Relaxed structures: Ca3LaPt8

One point defect at a time was put into Ca3LaPt8: Ca vacancy (next to 3 Ca, 1 La and 12 Pt); Pt vacancy (site 4 of 4). The perfect cell has 36 atoms. Its lattice was held, and the atoms relaxed.

Ca3LaPt8 (P1), relaxed in r2SCAN:
36
Lattice="0 -9.4336 -0.0033 8.175 -4.7168 -0.0017 -2.725 1.5754 8.8733" pbc="T T T"
Pt 2.725 -7.861 0.625
Pt 0 -3.144 0.627
Pt 5.45 -3.144 0.627
La -0.001 -6.288 1.212
La 5.449 -6.288 1.212
La 2.724 -1.571 1.214
Pt 5.45 -11.002 2.869
Pt 1.361 -8.648 2.87
Pt 4.09 -8.648 2.869
Pt 6.811 -8.648 2.87
Pt 2.725 -6.286 2.871
Pt 1.365 -3.931 2.871
Pt 4.086 -3.931 2.872
Pt 6.815 -3.931 2.871
Pt 0 -1.569 2.872
Ca 0.001 -6.288 4.596
Ca 5.451 -6.288 4.596
Ca 2.726 -1.571 4.597
Pt 5.451 -9.433 5.078
Pt 2.726 -4.716 5.079
Pt 0.001 0.001 5.081
Ca 2.725 -7.859 5.594
Ca 0 -3.142 5.596
Ca 5.45 -3.142 5.596
Pt 4.084 -10.219 7.276
Pt 0 -7.855 7.277
Pt 5.45 -7.855 7.277
Pt -1.361 -5.502 7.28
Pt 1.359 -5.502 7.278
Pt 4.089 -5.502 7.28
Pt 2.725 -3.139 7.279
Pt -1.366 -0.785 7.279
Pt 1.364 -0.785 7.281
Ca 2.725 -7.858 8.865
Ca 0 -3.141 8.866
Ca 5.45 -3.141 8.866

Ca3LaPt8 (P1), relaxed in PBEsol:
36
Lattice="0 -9.3659 -0.0039 8.114 -4.6829 -0.0019 -2.7047 1.5646 8.8124" pbc="T T T"
Ca 5.409 -9.366 0.002
Ca 2.705 -4.683 0.004
Ca 0 0 0.006
Pt 2.705 -7.805 0.622
Pt 0 -3.122 0.624
Pt 5.409 -3.122 0.624
La 0 -6.243 1.2
La 5.409 -6.243 1.2
La 2.704 -1.56 1.202
Pt 5.409 -10.923 2.844
Pt 1.35 -8.586 2.845
Pt 4.059 -8.586 2.845
Pt 6.759 -8.586 2.845
Pt 2.705 -6.24 2.846
Pt 1.355 -3.903 2.847
Pt 4.055 -3.903 2.847
Pt 6.764 -3.903 2.847
Pt 0 -1.557 2.848
Ca 0 -6.242 4.555
Ca 5.41 -6.242 4.555
Ca 2.705 -1.559 4.557
Pt 5.41 -9.364 5.041
Pt 2.706 -4.681 5.043
Pt 0.001 0.002 5.045
Ca 2.704 -7.802 5.559
Ca 0 -3.12 5.561
Ca 5.409 -3.12 5.561
Pt 4.055 -10.145 7.228
Pt 0 -7.799 7.23
Pt 5.409 -7.799 7.23
Pt -1.351 -5.461 7.232
Pt 1.35 -5.462 7.23
Pt 4.059 -5.461 7.232
Pt 2.705 -3.116 7.231
Pt -1.355 -0.779 7.232
Pt 1.354 -0.778 7.234

A neutral Ca vacancy (next to 3 Ca, 1 La and 12 Pt) in Ca3LaPt8 (P1), 36-atom cell, relaxed in r2SCAN:
35
Lattice="0 -9.4336 -0.0033 8.175 -4.7168 -0.0017 -2.725 1.5754 8.8733" pbc="T T T"
Pt 5.451 -12.573 0.625
Pt 2.721 -7.865 0.627
Pt -0.001 -3.144 0.639
La -0.003 -6.285 1.202
La 2.72 -1.571 1.204
La 5.456 -6.291 1.583
Pt 6.874 -13.323 2.839
Pt 4.083 -8.72 2.84
Pt 6.82 -8.724 2.842
Pt 2.666 -6.255 2.835
Pt 4.028 -3.895 2.836
Pt 0.071 -1.54 2.844
Pt 5.447 -11.034 2.881
Pt 1.387 -8.63 2.882
Pt 1.345 -3.92 2.877
Ca 0.006 -6.286 4.663
Ca 2.726 -1.576 4.665
Pt 5.451 -9.527 5.078
Pt 0.083 -9.386 5.079
Pt 2.647 -4.67 5.089
Ca 3.075 -7.657 5.455
Ca 5.449 -3.546 5.456
Ca -0.34 -2.947 5.458
Pt 1.368 -10.212 7.283
Pt 4.081 -10.22 7.279
Pt 0 -7.851 7.28
Pt 5.45 -7.863 7.32
Pt -1.364 -5.508 7.284
Pt 1.362 -5.49 7.301
Pt 4.065 -5.488 7.35
Pt 2.716 -3.146 7.303
Pt -1.359 -0.781 7.322
Ca 2.707 -7.814 8.817
Ca 0.059 -3.176 8.817
Ca 5.402 -3.149 8.817

A neutral Ca vacancy (next to 3 Ca, 1 La and 12 Pt) in Ca3LaPt8 (P1), 36-atom cell, relaxed in PBEsol:
35
Lattice="0 -9.3659 -0.0039 8.114 -4.6829 -0.0019 -2.7047 1.5646 8.8124" pbc="T T T"
Pt 5.41 -12.483 0.621
Pt 2.701 -7.807 0.623
Pt 0.001 -3.122 0.632
La -0.002 -6.243 1.191
La 2.703 -1.559 1.193
La 5.413 -6.245 1.532
Pt 6.813 -13.234 2.82
Pt 4.053 -8.645 2.822
Pt 6.768 -8.649 2.821
Pt 2.654 -6.215 2.819
Pt 4.007 -3.872 2.82
Pt 0.059 -1.533 2.824
Pt 5.408 -10.949 2.852
Pt 1.371 -8.571 2.853
Pt 1.339 -3.894 2.851
Ca 0.005 -6.241 4.614
Ca 2.706 -1.563 4.616
Pt 5.411 -9.449 5.04
Pt 0.074 -9.323 5.04
Pt 2.635 -4.64 5.052
Ca 3.015 -7.622 5.436
Ca 5.407 -3.479 5.438
Ca -0.303 -2.945 5.437
Pt 1.358 -10.138 7.231
Pt 4.053 -10.149 7.229
Pt 0.003 -7.795 7.23
Pt -1.354 -5.468 7.233
Pt 5.409 -7.806 7.265
Pt 1.351 -5.45 7.251
Pt 4.037 -5.449 7.295
Pt 2.695 -3.123 7.253
Pt -1.349 -0.775 7.267
Ca 2.691 -7.763 8.774
Ca 0.049 -3.147 8.774
Ca 5.369 -3.126 8.775

A neutral Pt vacancy (site 4 of 4) in Ca3LaPt8 (P1), 36-atom cell, relaxed in r2SCAN:
35
Lattice="0 -9.4336 -0.0033 8.175 -4.7168 -0.0017 -2.725 1.5754 8.8733" pbc="T T T"
Ca 5.448 -9.403 0.005
Ca 2.696 -4.731 0.006
Pt 2.704 -7.859 0.628
Pt -0.012 -3.127 0.63
Pt 5.44 -3.138 0.654
La -0.05 -6.333 1.233
La 5.463 -6.224 1.232
La 2.679 -1.545 1.189
Pt 5.416 -11.012 2.836
Pt 4.075 -3.896 2.838
Pt 1.337 -8.665 2.88
Pt 4.107 -8.599 2.876
Pt 6.806 -8.648 2.87
Pt 2.723 -6.281 2.871
Pt 1.331 -3.97 2.878
Pt 0.002 -1.539 2.882
Ca 0.031 -6.283 4.608
Ca 5.462 -6.315 4.607
Ca 2.752 -1.586 4.616
Pt 0.036 -0.019 5.05
Pt 5.461 -9.456 5.077
Pt 2.752 -4.712 5.078
Ca 5.473 -3.156 5.547
Ca 2.738 -7.861 5.607
Ca 0.008 -3.153 5.609
Pt 4.095 -10.225 7.298
Pt 0.005 -7.854 7.254
Pt 5.451 -7.866 7.293
Pt -1.359 -5.512 7.275
Pt 1.369 -5.498 7.293
Pt 4.1 -5.498 7.275
Pt 2.736 -3.144 7.3
Pt -1.364 -0.79 7.256
Pt 1.367 -0.786 7.287
Ca 5.461 -3.148 8.814

A neutral Pt vacancy (site 4 of 4) in Ca3LaPt8 (P1), 36-atom cell, relaxed in PBEsol:
35
Lattice="0 -9.3659 -0.0039 8.114 -4.6829 -0.0019 -2.7047 1.5646 8.8124" pbc="T T T"
Ca 5.407 -9.341 0.012
Ca 2.681 -4.693 0.013
Pt 2.684 -7.803 0.624
Pt -0.012 -3.105 0.626
Pt 5.397 -3.114 0.651
La -0.042 -6.276 1.215
La 5.416 -6.191 1.214
La 2.662 -1.536 1.178
Pt 5.377 -10.933 2.813
Pt 6.754 -8.585 2.845
Pt 2.702 -6.235 2.846
Pt 4.046 -3.869 2.816
Pt 1.328 -8.603 2.857
Pt 4.072 -8.545 2.852
Pt 1.326 -3.933 2.854
Pt 0.003 -1.529 2.859
Ca 5.422 -6.265 4.563
Ca 0.026 -6.241 4.564
Ca 2.729 -1.573 4.575
Pt 5.42 -9.385 5.04
Pt 2.728 -4.679 5.042
Pt 0.041 -0.021 5.017
Ca 5.428 -3.13 5.523
Ca 2.718 -7.802 5.571
Ca 0.006 -3.131 5.572
Pt 4.066 -10.152 7.25
Pt 0.004 -7.799 7.209
Pt 5.411 -7.808 7.243
Pt -1.349 -5.471 7.227
Pt 1.359 -5.459 7.244
Pt 4.068 -5.458 7.227
Pt -1.353 -0.783 7.211
Pt 1.357 -0.78 7.241
Pt 2.716 -3.122 7.253
Ca 5.418 -3.124 8.776
